Relaxed surfaces of LiTi2N3 (C2/c)

Miller indices refer to the conventional cell with roughly a = 5.2 Å, b = 8.9 Å, c = 5.2 Å, beta = 109.0°. A slab's termination, or an adsorbate's site, needn't be the most stable one. Unless it was free, the lattice is the bulk crystal's, which may come from another functional.

A (131) slab (10 Li, 30 N and 20 Ti atoms), relaxed in r2SCAN:
60
Lattice="6.5865 0 0 2.705 8.1258 0 0 0 23.2062" pbc="T T F"
N 2.355 0.452 7.317
N 9.02 7.32 7.317
Li 5.667 3.789 7.393
Li 8.272 5.174 7.372
N 4.956 1.647 7.496
Ti 2.973 2.339 7.475
N 1.109 2.93 7.472
N 3.675 4.568 7.504
N 6.255 6.016 7.517
Ti 4.271 6.434 7.545
Ti 0.369 1.032 7.552
Ti 7.036 7.819 7.594
N 3.045 2.494 9.38
Ti 7.583 3.132 9.43
Ti 3.686 4.452 9.43
N 6.906 1.187 9.496
N 5.629 3.763 9.517
Ti 6.345 5.758 9.462
N 4.354 6.34 9.476
Li 2.398 7.143 9.517
N 7.004 7.828 9.509
Li 2.315 0.38 9.553
Ti 4.954 1.804 9.559
N 8.215 4.991 9.612
N 6.375 5.904 11.526
Ti 0.415 1.135 11.582
N 5.017 1.576 11.558
Li 3.012 2.373 11.592
N 7.608 3.077 11.603
Li 5.617 3.781 11.615
N 3.613 4.578 11.649
Ti 8.214 5.019 11.624
N 8.96 7.14 11.603
Ti 7.078 7.77 11.55
N 2.255 0.249 11.68
Ti 4.256 6.51 11.656
N 0.415 1.163 13.595
Ti 3.676 4.35 13.647
Ti 2.284 0.396 13.745
N 3.001 2.391 13.69
N 1.723 4.967 13.711
Li 6.314 5.774 13.653
N 4.33 6.451 13.697
Li 8.937 7.137 13.689
N 6.98 7.939 13.73
Ti 4.943 1.702 13.776
Ti 1.047 3.022 13.776
N 5.584 3.66 13.826
Ti 4.299 6.461 15.612
N 2.375 0.137 15.689
N 4.954 1.586 15.702
N 7.521 3.224 15.734
Ti 5.656 3.814 15.732
N 3.673 4.506 15.711
Ti 8.26 5.122 15.654
Ti 7.063 7.846 15.661
Li 0.358 0.979 15.835
Li 2.963 2.365 15.813
N 6.274 5.702 15.889
N 8.901 6.96 15.889

A (10-1) slab (10 Li, 30 N and 20 Ti atoms), relaxed in r2SCAN:
60
Lattice="5.8949 0 0 0 8.8342 0 0 0 23.5289" pbc="T T F"
N 3.519 0.84 7.241
N 0.571 3.577 7.241
Li 2.217 5.125 7.456
Ti 5.252 5.159 7.527
Ti 2.304 8.092 7.527
Li 5.164 8.126 7.456
N 0.747 0.8 7.606
Ti 2.221 2.231 7.612
Ti 5.169 2.186 7.612
N 3.694 3.617 7.606
N 0.745 6.581 7.567
N 3.692 6.67 7.567
N 5.174 5.195 9.429
N 2.227 8.057 9.429
Ti 0.778 6.568 9.513
Ti 3.726 6.683 9.513
Ti 0.719 0.733 9.624
N 2.249 2.218 9.599
N 5.196 2.199 9.599
Ti 3.666 3.684 9.624
Li 3.712 0.713 9.655
Li 0.765 3.705 9.655
N 2.32 5.222 9.751
N 5.267 8.03 9.751
N 0.77 0.818 11.619
N 3.717 3.599 11.619
Ti 2.284 2.165 11.764
Ti 5.232 2.252 11.764
Li 5.232 5.11 11.764
Ti 2.284 5.307 11.764
N 0.81 6.626 11.764
N 3.758 6.626 11.764
Ti 5.232 7.944 11.764
Li 2.284 8.142 11.764
N 3.799 0.818 11.91
N 0.851 3.599 11.91
N 2.248 5.222 13.778
N 5.196 8.03 13.778
Li 0.856 0.713 13.874
Ti 3.849 0.733 13.905
N 2.32 2.218 13.93
N 5.267 2.199 13.93
Ti 0.902 3.684 13.905
Li 3.804 3.705 13.874
Ti 3.79 6.568 14.016
Ti 0.842 6.683 14.016
N 5.289 5.195 14.1
N 2.341 8.057 14.1
N 3.822 0.8 15.923
Ti 2.347 2.231 15.917
Ti 5.295 2.186 15.917
N 0.874 3.617 15.923
Ti 5.212 5.159 16.002
N 3.823 6.581 15.962
N 0.876 6.67 15.962
Ti 2.264 8.092 16.002
Li 2.351 5.125 16.073
Li 5.299 8.126 16.073
N 1.05 0.84 16.287
N 3.997 3.577 16.287
